Relaxed structures from a DFT study of the aqueous equilibrium [Fe(H2O)6]³⁺ + C10H12N2O8⁴⁻ ⇌ [Fe(C10H12N2O8)(H2O)]⁻ + 5 H2O; ligand, in any protonation state: ethylenediaminetetraacetate

They can include metastable forms and fragments. Learned potentials proposed many of the starting structures.

A dissolved species (10 C, 1 Fe, 14 H, 2 N and 9 O atoms, charge -1, sextet), relaxed in B3LYP-D4 in a continuum of water:
36
pbc="F F F"
Fe -1.093 -0.497 0.221
O -1.702 1.385 0.052
C -1.093 2.37 0.62
O -1.46 3.546 0.531
C 0.112 2.024 1.489
N 0.658 0.67 1.261
C 0.917 -0.031 2.524
C -0.387 -0.532 3.128
O -0.447 -0.818 4.334
O -1.362 -0.659 2.305
C 1.844 0.684 0.379
C 1.427 0.937 -1.052
N 0.461 -0.092 -1.489
C -0.323 0.344 -2.651
C -1.634 -0.427 -2.72
O -2.023 -0.948 -1.615
O -2.263 -0.494 -3.787
C 1.101 -1.403 -1.725
C 0.933 -2.401 -0.585
O 0.018 -2.143 0.285
O 1.635 -3.418 -0.56
H 0.889 2.792 1.351
H -0.239 2.111 2.528
H 1.457 0.603 3.246
H 1.538 -0.916 2.323
H 2.561 1.456 0.706
H 2.349 -0.287 0.468
H 0.948 1.92 -1.15
H 2.314 0.939 -1.708
H 0.238 0.237 -3.593
H -0.582 1.406 -2.532
H 2.173 -1.284 -1.945
H 0.648 -1.881 -2.606
O -3.094 -1.366 0.623
H -3.121 -1.886 1.442
H -3.399 -1.942 -0.096

A dissolved species (10 C, 1 Fe, 14 H, 2 N and 9 O atoms, charge -1, sextet), relaxed in B3LYP-D4 in a continuum of water:
36
pbc="F F F"
Fe 0.542 0.615 -0.902
O -0.386 2.131 -0.015
C -1.614 2.067 0.375
O -2.211 3.004 0.916
C -2.36 0.766 0.098
N -1.493 -0.37 -0.279
C -1.988 -1.053 -1.48
C -1.679 -0.226 -2.72
O -0.716 0.611 -2.594
O -2.32 -0.404 -3.767
C -1.269 -1.304 0.842
C -0.332 -0.684 1.854
N 0.948 -0.324 1.211
C 1.684 0.693 1.971
C 2.644 1.444 1.06
O 3.601 2.07 1.541
O 2.364 1.399 -0.191
C 1.787 -1.507 0.928
C 1.7 -2.009 -0.509
O 1.209 -1.194 -1.379
O 2.132 -3.132 -0.789
H -2.977 0.515 0.974
H -3.056 0.991 -0.724
H -3.067 -1.268 -1.418
H -1.46 -2.011 -1.593
H -0.844 -2.232 0.436
H -2.225 -1.567 1.325
H -0.163 -1.381 2.691
H -0.771 0.23 2.275
H 2.225 0.258 2.827
H 0.972 1.433 2.365
H 2.846 -1.256 1.09
H 1.548 -2.333 1.615
O 1.584 1.643 -2.569
H 2.171 2.35 -2.255
H 0.971 2.038 -3.209

A dissolved species (10 C, 1 Fe, 16 H, 2 N and 10 O atoms, charge -1, sextet), relaxed in B3LYP-D4 in a continuum of water:
39
pbc="F F F"
Fe 0.584 -0.119 -0.972
O 0.891 -2.174 -1
C 0.059 -2.991 -0.459
O 0.009 -4.202 -0.712
C -0.931 -2.362 0.509
N -0.438 -1.059 0.984
C 0.463 -1.218 2.16
C 1.656 -2.184 1.98
O 1.503 -3.374 2.325
O 2.747 -1.701 1.532
C -1.552 -0.155 1.36
C -1.112 1.289 1.271
N -0.692 1.608 -0.11
C -1.846 1.72 -1.031
C -2.084 0.482 -1.887
O -1.12 -0.374 -1.944
O -3.145 0.362 -2.507
C 0.149 2.813 -0.164
C 0.967 2.816 -1.448
O 1.135 1.664 -1.988
O 1.443 3.873 -1.886
H -1.15 -3.049 1.341
H -1.862 -2.208 -0.054
H 0.847 -0.23 2.435
H -0.143 -1.601 2.996
H -2.396 -0.344 0.684
H -1.903 -0.38 2.381
H -1.932 1.955 1.586
H -0.259 1.476 1.935
H -1.679 2.545 -1.739
H -2.767 1.959 -0.478
H 0.859 2.794 0.675
H -0.449 3.734 -0.082
O 1.787 -0.633 -2.782
O 2.183 0.339 0.217
H 2.399 0.081 -3.024
H 2.317 -1.436 -2.653
H 2.527 -0.464 0.786
H 2.935 0.75 -0.237

A dissolved species (10 C, 1 Fe, 12 H, 2 N and 8 O atoms, charge -1, sextet), relaxed in B3LYP-D4 in a continuum of water:
33
pbc="F F F"
Fe -0.319 -0.807 1.051
O -2.077 0.161 1.008
C -2.718 0.317 -0.1
O -3.826 0.854 -0.187
C -2.051 -0.233 -1.356
N -0.648 -0.662 -1.153
C -0.423 -2.046 -1.61
C -0.947 -3.052 -0.58
O -1.043 -2.614 0.637
O -1.215 -4.206 -0.917
C 0.329 0.325 -1.674
C 0.416 1.519 -0.734
N 0.811 1.07 0.624
C 2.251 0.737 0.715
C 2.542 -0.759 0.66
O 1.528 -1.546 0.781
O 3.707 -1.148 0.535
C 0.385 1.966 1.715
C 0.197 1.183 3.017
O -0.029 -0.087 2.884
O 0.232 1.763 4.104
H -2.115 0.52 -2.156
H -2.659 -1.091 -1.677
H 0.658 -2.224 -1.7
H -0.881 -2.235 -2.592
H 0.038 0.663 -2.681
H 1.304 -0.171 -1.762
H 1.139 2.251 -1.125
H -0.556 2.023 -0.659
H 2.82 1.246 -0.077
H 2.653 1.09 1.675
H -0.594 2.399 1.464
H 1.094 2.794 1.868

A dissolved species (10 C, 1 Fe, 12 H, 2 N and 8 O atoms, charge -1, sextet), relaxed in B3LYP-D4 in a continuum of water:
33
pbc="F F F"
Fe -0.942 0.562 0.81
O -1.879 -1.202 0.597
C -2.031 -1.732 -0.568
O -2.619 -2.799 -0.77
C -1.471 -0.947 -1.748
N -0.575 0.164 -1.355
C -0.961 1.436 -1.993
C -2.162 2.06 -1.277
O -2.34 1.69 -0.047
O -2.872 2.885 -1.855
C 0.86 -0.186 -1.497
C 1.291 -1.102 -0.36
N 1.046 -0.445 0.947
C 0.865 -1.376 2.076
C -0.023 -0.754 3.158
O -0.816 0.193 2.762
O 0.017 -1.176 4.315
C 2.044 0.605 1.251
C 1.543 2.023 0.999
O 0.279 2.156 0.782
O 2.339 2.966 1.041
H -0.959 -1.638 -2.435
H -2.342 -0.546 -2.289
H -1.181 1.309 -3.064
H -0.132 2.152 -1.899
H 1.442 0.744 -1.486
H 1.044 -0.679 -2.465
H 2.357 -1.357 -0.471
H 0.725 -2.042 -0.383
H 0.343 -2.276 1.72
H 1.827 -1.691 2.509
H 2.317 0.56 2.316
H 2.969 0.442 0.678

A dissolved species (10 C, 1 Fe, 14 H, 2 N and 9 O atoms, charge -1, sextet), relaxed in B3LYP-D4 in a continuum of water:
36
pbc="F F F"
Fe 0.585 -1.105 -0.019
O 0.713 -0.867 1.941
C 0.868 0.283 2.512
O 0.935 0.437 3.733
C 1.013 1.479 1.583
N 0.669 1.172 0.176
C 1.557 1.883 -0.781
C 3.078 1.77 -0.59
O 3.593 0.7 -0.131
O 3.742 2.765 -0.949
C -0.734 1.588 -0.133
C -1.769 0.656 0.469
N -1.595 -0.718 -0.058
C -2.023 -0.848 -1.47
C -0.871 -0.761 -2.467
O 0.32 -0.862 -1.976
O -1.112 -0.639 -3.67
C -2.173 -1.771 0.794
C -1.386 -3.074 0.637
O -0.171 -2.937 0.208
O -1.892 -4.155 0.941
H 2.066 1.784 1.656
H 0.409 2.314 1.968
H 1.331 1.509 -1.791
H 1.309 2.957 -0.764
H -0.901 2.612 0.238
H -0.842 1.625 -1.224
H -1.682 0.618 1.562
H -2.777 1.033 0.231
H -2.783 -0.093 -1.72
H -2.485 -1.834 -1.624
H -3.239 -1.938 0.581
H -2.08 -1.473 1.848
O 2.543 -1.553 -0.301
H 2.758 -1.93 -1.169
H 3.025 -0.628 -0.242

A dissolved species (10 C, 1 Fe, 14 H, 2 N and 9 O atoms, charge -1, sextet), relaxed in B3LYP-D4 in a continuum of water:
36
pbc="F F F"
Fe 0.578 -1.11 -0.031
O 0.609 -0.844 1.938
C 0.801 0.311 2.486
O 0.828 0.496 3.705
C 1.056 1.469 1.532
N 0.669 1.167 0.136
C 1.526 1.893 -0.84
C 3.054 1.769 -0.728
O 3.591 0.692 -0.318
O 3.701 2.768 -1.109
C -0.741 1.589 -0.136
C -1.775 0.644 0.447
N -1.598 -0.721 -0.104
C -1.994 -0.822 -1.527
C -0.819 -0.722 -2.497
O 0.36 -0.859 -1.983
O -1.029 -0.56 -3.7
C -2.199 -1.785 0.719
C -1.402 -3.083 0.583
O -0.174 -2.942 0.191
O -1.911 -4.167 0.871
H 2.137 1.655 1.583
H 0.549 2.374 1.901
H 1.255 1.544 -1.847
H 1.287 2.967 -0.788
H -0.902 2.602 0.266
H -0.865 1.657 -1.224
H -1.696 0.587 1.539
H -2.782 1.025 0.209
H -2.747 -0.061 -1.781
H -2.453 -1.805 -1.71
H -3.256 -1.955 0.467
H -2.146 -1.494 1.778
O 2.544 -1.569 -0.25
H 3.019 -0.64 -0.272
H 2.926 -2.066 0.492

A dissolved species (10 C, 1 Fe, 14 H, 2 N and 9 O atoms, charge -1, sextet), relaxed in B3LYP-D4 in a continuum of water:
36
pbc="F F F"
Fe -0.167 -0.734 -0.859
O 1.153 -2.016 0.004
C 2.323 -1.646 0.391
O 3.176 -2.411 0.856
C 2.644 -0.17 0.192
N 1.415 0.636 0.073
C 1.573 1.716 -0.912
C 1.587 1.119 -2.318
O 1.08 -0.056 -2.42
O 2.053 1.769 -3.264
C 0.962 1.094 1.405
C -0.52 1.393 1.394
N -1.288 0.235 0.887
C -1.444 -0.857 1.858
C -1.822 -2.139 1.119
O -1.549 -2.151 -0.135
O -2.341 -3.081 1.734
C -2.589 0.672 0.35
C -2.481 1.044 -1.123
O -1.48 0.535 -1.752
O -3.345 1.755 -1.65
H 3.285 0.198 1.007
H 3.23 -0.105 -0.736
H 2.49 2.3 -0.732
H 0.718 2.404 -0.851
H 1.529 1.986 1.718
H 1.185 0.296 2.125
H -0.862 1.668 2.406
H -0.733 2.246 0.736
H -0.489 -1.04 2.371
H -2.198 -0.616 2.624
H -3.318 -0.149 0.408
H -2.999 1.511 0.931
O -0.47 -2.157 -2.518
H -0.61 -3.066 -2.209
H 0.299 -2.183 -3.11

A dissolved species with 12 outer waters (10 C, 1 Fe, 38 H, 2 N and 21 O atoms, charge -1, sextet), relaxed in B3LYP-D4 in a continuum of water:
72
pbc="F F F"
Fe 0.12 0.512 -0.129
O 0.6 -0.024 1.861
C 1.508 0.553 2.534
O 1.925 0.138 3.639
C 2.123 1.792 1.914
N 1.22 2.353 0.903
C 0.124 3.126 1.52
C -1.241 2.872 0.896
O -1.38 1.773 0.238
O -2.159 3.681 1.082
C 1.957 3.14 -0.107
C 1.125 3.302 -1.358
N 0.756 1.98 -1.9
C 1.895 1.296 -2.545
C 2.532 0.204 -1.698
O 1.889 -0.196 -0.662
O 3.618 -0.281 -2.051
C -0.403 2.062 -2.794
C -1.067 0.703 -2.905
O -0.821 -0.111 -1.95
O -1.813 0.45 -3.868
H 3.057 1.473 1.429
H 2.385 2.528 2.691
H 0.016 2.835 2.576
H 0.34 4.205 1.505
H 2.894 2.614 -0.333
H 2.227 4.13 0.297
H 0.202 3.855 -1.144
H 1.685 3.886 -2.108
H 2.674 2.016 -2.84
H 1.561 0.8 -3.469
H -0.134 2.442 -3.792
H -1.145 2.749 -2.362
O -0.97 -1.224 0.301
H -1.021 -1.651 1.198
H -1.795 -1.452 -0.192
O -3.522 -1.626 -3.493
H -2.891 -0.881 -3.669
H -4.376 -1.319 -3.834
O -2.059 -4.29 -1.023
H -2.594 -3.524 -0.738
H -1.455 -4.481 -0.271
O 1.703 -3.879 -0.842
H 1.133 -3.373 -1.469
H 2.525 -3.352 -0.71
O 4.094 -2.497 -0.492
H 4.819 -3 -0.891
H 3.994 -1.693 -1.06
O -0.115 -4.701 0.951
H 0.1 -5.6 1.24
H 0.641 -4.408 0.372
O -3.427 -1.824 -0.759
H -3.506 -1.712 -1.738
H -3.766 -0.989 -0.358
O -4.678 3.191 0.028
H -5.308 3.619 0.626
H -3.788 3.399 0.404
O 0.558 -2.025 4.6
H 1.203 -2.73 4.757
H 1.089 -1.263 4.255
O -1.162 -2.699 2.53
H -0.757 -3.474 2.078
H -0.542 -2.472 3.262
O -3.896 0.54 0.531
H -4.419 1.344 0.327
H -2.975 0.869 0.454
O -0.213 -2.783 -2.531
H -0.898 -3.32 -2.07
H -0.453 -1.853 -2.329
O 3.876 1.445 5.079
H 3.421 1.828 5.844
H 3.162 1.005 4.559

A dissolved species with 12 outer waters (10 C, 1 Fe, 38 H, 2 N and 21 O atoms, charge -1, sextet), relaxed in B3LYP-D4 in a continuum of water:
72
pbc="F F F"
Fe 0.162 0.651 0.036
O 0.432 0.415 2.128
C 1.316 1.076 2.777
O 1.715 0.778 3.916
C 1.895 2.273 2.046
N 1.017 2.66 0.935
C -0.187 3.376 1.41
C -1.504 2.886 0.817
O -1.482 1.745 0.208
O -2.527 3.557 0.969
C 1.753 3.413 -0.101
C 1.007 3.37 -1.413
N 0.793 1.971 -1.838
C 2.032 1.331 -2.326
C 2.731 0.442 -1.307
O 2.048 0.09 -0.272
O 3.888 0.062 -1.525
C -0.299 1.861 -2.813
C -0.927 0.484 -2.744
O -0.657 -0.208 -1.714
O -1.698 0.098 -3.652
H 2.872 1.967 1.646
H 2.066 3.105 2.749
H -0.288 3.249 2.498
H -0.098 4.458 1.226
H 2.749 2.963 -0.207
H 1.901 4.459 0.213
H 0.025 3.85 -1.313
H 1.566 3.927 -2.184
H 2.747 2.082 -2.696
H 1.799 0.673 -3.176
H 0.034 2.083 -3.84
H -1.088 2.582 -2.558
O -0.608 -1.227 0.563
H -0.267 -1.741 1.332
H -0.874 -1.879 -0.127
O -2.129 1.593 -5.923
H -1.956 1.06 -5.111
H -1.967 0.981 -6.656
O 1.281 -3.642 -1.377
H 0.319 -3.489 -1.277
H 1.69 -3.23 -0.585
O 2.531 -2.402 0.847
H 3.498 -2.458 0.682
H 2.319 -1.492 0.543
O 5.134 -1.895 0.001
H 5.523 -2.511 -0.638
H 4.713 -1.19 -0.549
O -3.735 0.009 -0.106
H -3.592 -0.54 -0.908
H -2.972 0.621 -0.061
O -2.048 -3.944 1.601
H -2.285 -4.794 2.001
H -1.162 -3.708 1.964
O -3.333 -1.667 -2.34
H -2.779 -1.098 -2.932
H -4.093 -1.95 -2.869
O 0.371 -2.937 2.477
H 0.42 -2.451 3.337
H 1.256 -2.867 2.055
O 0.277 -1.451 4.799
H 0.866 -0.698 4.553
H -0.611 -1.103 4.56
O -3.622 -1.651 2.108
H -3.649 -1.113 1.28
H -3.112 -2.461 1.89
O -1.901 -0.108 3.619
H -1.166 0.106 3.007
H -2.516 -0.671 3.088
O -1.505 -3.274 -1.034
H -1.872 -3.647 -0.203
H -2.236 -2.809 -1.501

A dissolved species with 12 outer waters (10 C, 1 Fe, 36 H, 2 N and 20 O atoms, charge -1, sextet), relaxed in B3LYP-D4 in a continuum of water:
69
pbc="F F F"
Fe 1.118 0.35 0.765
O -0.567 1.395 0.398
C -1.16 1.313 -0.737
O -2.217 1.907 -1.005
C -0.527 0.406 -1.778
N 0.827 -0.069 -1.41
C 0.936 -1.539 -1.484
C 0.366 -2.193 -0.227
O 0.279 -1.452 0.822
O 0.05 -3.392 -0.243
C 1.898 0.66 -2.135
C 2.074 2.052 -1.546
N 2.397 1.96 -0.1
C 3.804 1.57 0.146
C 3.97 0.1 0.495
O 2.907 -0.558 0.776
O 5.109 -0.396 0.525
C 2.011 3.149 0.684
C 1.693 2.767 2.13
O 1.39 1.526 2.338
O 1.69 3.63 3.013
H -0.51 0.927 -2.747
H -1.209 -0.45 -1.883
H 1.998 -1.821 -1.526
H 0.444 -1.945 -2.38
H 1.655 0.737 -3.207
H 2.826 0.081 -2.049
H 2.87 2.588 -2.086
H 1.152 2.637 -1.654
H 4.436 1.813 -0.721
H 4.205 2.135 1.001
H 1.088 3.573 0.265
H 2.785 3.93 0.658
O -1.979 -4.188 1.541
H -2.334 -3.321 1.844
H -1.183 -3.943 1.02
O -4.013 2.766 0.986
H -3.358 2.548 0.286
H -4.747 2.132 0.82
O -1.12 -4.55 -2.458
H -0.583 -4.161 -1.729
H -0.744 -5.431 -2.605
O -4.343 0.452 -1.964
H -4.564 0.534 -2.904
H -3.573 1.046 -1.807
O 7.372 1.03 -0.212
H 6.552 0.541 0.031
H 7.455 0.907 -1.169
O -2.086 1.845 2.757
H -2.877 2.2 2.289
H -1.471 1.666 2.017
O -2.934 -1.593 2.046
H -3.825 -1.517 2.415
H -3.049 -1.497 1.065
O 5.202 -3.1 1.172
H 5.185 -2.142 0.945
H 6.134 -3.354 1.101
O -5.931 0.851 0.261
H -5.488 0.693 -0.606
H -6.797 1.224 0.038
O -3.429 -4.384 -0.876
H -3.004 -4.428 0.012
H -2.683 -4.543 -1.497
O -3.039 -1.626 -0.651
H -3.302 -2.552 -0.851
H -3.594 -1.035 -1.2
O -0.649 3.305 4.631
H 0.21 3.418 4.178
H -1.197 2.815 3.975

A dissolved species with 12 outer waters (10 C, 1 Fe, 36 H, 2 N and 20 O atoms, charge -1, sextet), relaxed in B3LYP-D4 in a continuum of water:
69
pbc="F F F"
Fe 0.64 0.803 0.957
O -1.285 1.359 0.962
C -1.988 1.212 -0.099
O -3.231 1.252 -0.115
C -1.248 0.982 -1.406
N 0.213 0.8 -1.245
C 0.637 -0.55 -1.661
C 0.283 -1.562 -0.579
O 0.23 -1.119 0.622
O 0.085 -2.759 -0.865
C 1.001 1.905 -1.845
C 0.929 3.129 -0.947
N 1.445 2.801 0.407
C 2.923 2.701 0.439
C 3.438 1.269 0.395
O 2.573 0.345 0.637
O 4.635 1.056 0.169
C 0.929 3.673 1.48
C 0.914 2.928 2.815
O 0.866 1.638 2.742
O 0.912 3.55 3.883
H -1.46 1.842 -2.059
H -1.691 0.103 -1.894
H 1.732 -0.573 -1.762
H 0.197 -0.841 -2.626
H 0.618 2.152 -2.848
H 2.037 1.564 -1.965
H 1.507 3.957 -1.388
H -0.11 3.465 -0.84
H 3.372 3.277 -0.384
H 3.304 3.13 1.377
H -0.114 3.939 1.257
H 1.506 4.606 1.566
O -4.112 -1.249 -1.232
H -3.893 -0.354 -0.907
H -3.579 -1.859 -0.665
O 5.677 -1.494 -0.129
H 5.303 -0.582 -0.064
H 5.621 -1.72 -1.07
O -0.844 -3.374 -3.385
H -0.461 -3.19 -2.495
H -1.174 -4.284 -3.332
O 0.18 -2.967 3.494
H 0.614 -3.407 2.718
H 0.052 -3.672 4.147
O 1.424 -4.059 1.313
H 0.87 -3.761 0.564
H 2.202 -3.449 1.288
O -2.916 -1.546 -3.711
H -3.338 -1.433 -2.825
H -2.191 -2.198 -3.573
O -4.705 -2.593 -5.494
H -4.6 -2.072 -6.304
H -4.054 -2.202 -4.857
O 3.441 -2.212 1.391
H 3.045 -1.34 1.177
H 4.267 -2.2 0.861
O -2.623 -2.994 0.292
H -1.735 -3.068 -0.101
H -2.469 -2.558 1.167
O -2.143 -1.756 2.706
H -2.815 -1.953 3.374
H -1.32 -2.203 3.029
O 1.232 6.307 3.987
H 1.133 5.329 3.926
H 2.188 6.453 4.028
O -4.684 0.716 2.194
H -5.247 -0.021 1.915
H -4.144 0.926 1.398
